Relaxed structures: Al0.375Ga0.625As0.3125Sb0.6875/GaSb on In0.875Ga0.125As(001)

Each layer is strained to the substrate's lattice, and an alloy is one quasirandom cell.

Bulk Al0.375Ga0.625As0.3125Sb0.6875, strained in its (001) plane (6 Al, 5 As, 10 Ga and 11 Sb atoms), relaxed in r2SCAN+rVV10:
32
Lattice="8.5305 0 0 0 8.5305 0 0 0 11.869" pbc="T T T"
Ga 4.267 0.112 0.629
Ga 4.252 4.156 0.651
Ga 0.011 4.269 0.71
Al 8.529 8.527 0.686
Sb 2.143 0.031 2.224
Sb 6.389 0.034 2.228
Sb 2.134 4.228 2.214
Sb 6.397 4.233 2.221
Ga 2.151 6.375 3.699
Ga 6.386 6.396 3.728
Al 2.025 2.15 3.831
Al 6.514 2.135 3.855
As 0.022 2.156 5.3
Sb 4.254 2.153 5.268
Sb 0.021 6.387 5.261
Sb 4.25 6.381 5.265
Al 0.108 0.111 6.711
Al 4.148 0.005 6.778
Al 0.009 4.165 6.789
Ga 4.263 4.262 6.822
As 2.124 0.034 8.179
Sb 6.398 0.02 8.16
As 2.144 4.238 8.153
As 6.39 4.225 8.151
Ga 6.403 6.288 9.534
Ga 2.127 6.383 9.476
Ga 2.218 2.154 9.576
Ga 6.3 2.222 9.634
Sb 0.005 2.16 11.045
As 4.25 2.153 11.044
Sb 0.011 6.37 11.033
Sb 4.255 6.381 11.05

A superlattice of the two layers (9 Al, 6 As, 39 Ga and 42 Sb atoms), relaxed in r2SCAN:
96
Lattice="8.5305 0 0 0 8.5305 0 0 0 36.3345" pbc="T T T"
Ga 4.282 4.242 0.724
Ga 8.514 4.274 0.658
Al 0.002 8.521 0.687
Ga 4.268 0.025 0.753
Sb 2.102 4.243 2.196
Sb 2.113 0.012 2.27
Sb 6.423 0.017 2.274
Sb 6.43 4.248 2.258
Ga 2.117 6.357 3.732
Al 2.018 2.163 3.825
Ga 6.419 6.393 3.776
Al 6.526 2.136 3.869
As 0.029 2.16 5.31
Sb 4.252 2.156 5.255
Sb 0.024 6.382 5.32
Sb 4.246 6.377 5.26
Al 0.112 0.12 6.726
Al 4.145 0.008 6.765
Al 0.011 4.157 6.807
Ga 4.263 4.259 6.813
As 2.149 4.233 8.147
As 6.387 4.219 8.146
As 2.131 0.037 8.173
Sb 6.393 0.022 8.155
Ga 6.4 6.282 9.522
Ga 2.132 6.38 9.46
Ga 2.218 2.156 9.562
Ga 6.3 2.224 9.626
Sb 0.01 2.165 11.03
As 4.245 2.159 11.022
Sb 0.016 6.364 11.013
Sb 4.251 6.378 11.034
Ga 4.264 0.118 12.455
Ga 4.235 4.153 12.5
Al 8.528 8.525 12.519
Ga 0.028 4.27 12.571
Sb 2.146 0.039 14.043
Sb 6.381 0.039 14.041
Sb 6.389 4.23 14.043
Sb 2.141 4.228 14.099
Ga 2.168 6.413 15.541
Ga 6.362 6.399 15.522
Al 2.026 2.118 15.688
Al 6.503 2.133 15.666
Sb 8.525 6.405 17.029
Sb 4.269 2.132 17.114
As 8.524 2.126 17.105
Sb 4.27 6.402 17.108
Ga 8.525 0.076 18.526
Ga 8.529 4.19 18.514
Ga 4.27 0.005 18.64
Ga 4.266 4.264 18.634
Sb 2.104 0.016 20.114
Sb 6.426 0.015 20.124
Sb 2.102 4.253 20.111
Sb 6.427 4.252 20.114
Ga 2.101 6.399 21.636
Ga 6.43 6.397 21.64
Ga 2.124 2.135 21.669
Ga 6.407 2.136 21.673
Sb 0.001 2.134 23.213
Sb 4.264 2.135 23.194
Sb 0.001 6.398 23.21
Sb 4.264 6.397 23.151
Ga 0 0 24.742
Ga 0.001 4.266 24.744
Ga 4.265 4.276 24.719
Ga 4.265 8.521 24.717
Sb 2.138 4.269 26.268
Sb 6.393 4.269 26.268
Sb 2.138 8.528 26.267
Sb 6.393 8.528 26.267
Ga 2.134 2.133 27.802
Ga 6.397 2.133 27.804
Ga 2.134 6.398 27.805
Ga 6.397 6.399 27.807
Sb 0.001 2.133 29.347
Sb 4.265 2.132 29.339
Sb 0.002 6.397 29.342
Sb 4.265 6.399 29.342
Ga 4.263 0.001 30.875
Ga 0.001 4.269 30.889
Ga 4.265 4.264 30.873
Ga 0.003 8.526 30.886
Sb 2.144 4.268 32.422
Sb 6.388 4.269 32.418
Sb 2.14 8.528 32.425
Sb 6.391 8.526 32.412
Ga 6.394 2.13 33.944
Ga 2.139 2.135 33.959
Ga 2.157 6.396 33.97
Ga 6.375 6.4 33.961
Sb 4.273 2.126 35.5
Sb 8.525 2.133 35.475
Sb 4.272 6.405 35.548
Sb 8.526 6.397 35.462
